Relaxed structures: Fm-3m CaF2(110) on Pm-3m LaAlO3(110)

1 cell of CaF2(110) on 1 of LaAlO3(110), with [1-10] along [001]; the film is strained by −1.6% and −1.6% in the plane and +1.6% along its normal. The learned potential PET-MAD placed the film on the substrate, for up to three pairs of terminations. DFT then relaxed up to 6 Å on each side of the interface, with the rest of the substrate held and the rest of the film rigid, and the same atoms of each slab alone.

The strained slab of Fm-3m CaF2(110) alone (10 Ca and 20 F atoms), relaxed in r2SCAN+rVV10:
30
Lattice="3.7748 0 0 0 5.3384 0 0 0 30.72" pbc="T T F"
F 3.772 0.49 6.594
F 3.772 3.246 6.593
Ca 1.885 4.537 6.758
Ca 3.772 1.868 8.479
F 1.885 0.527 8.573
F 1.885 3.21 8.572
F 3.772 0.548 10.486
F 3.772 3.189 10.486
Ca 1.884 4.538 10.517
F 1.884 0.521 12.437
Ca 3.771 1.869 12.437
F 1.884 3.216 12.437
F 3.771 0.547 14.386
F 3.771 3.19 14.386
Ca 1.884 4.538 14.386
F 1.884 0.521 16.334
Ca 3.771 1.869 16.334
F 1.884 3.216 16.334
F 3.771 0.547 18.283
F 3.771 3.19 18.283
Ca 1.884 4.538 18.283
F 1.885 0.517 20.242
Ca 3.772 1.868 20.211
F 1.885 3.218 20.241
F 3.772 0.54 22.158
F 3.773 3.195 22.158
Ca 1.885 4.537 22.255
Ca 3.774 1.867 23.967
F 1.887 3.154 24.146
F 1.887 0.578 24.154
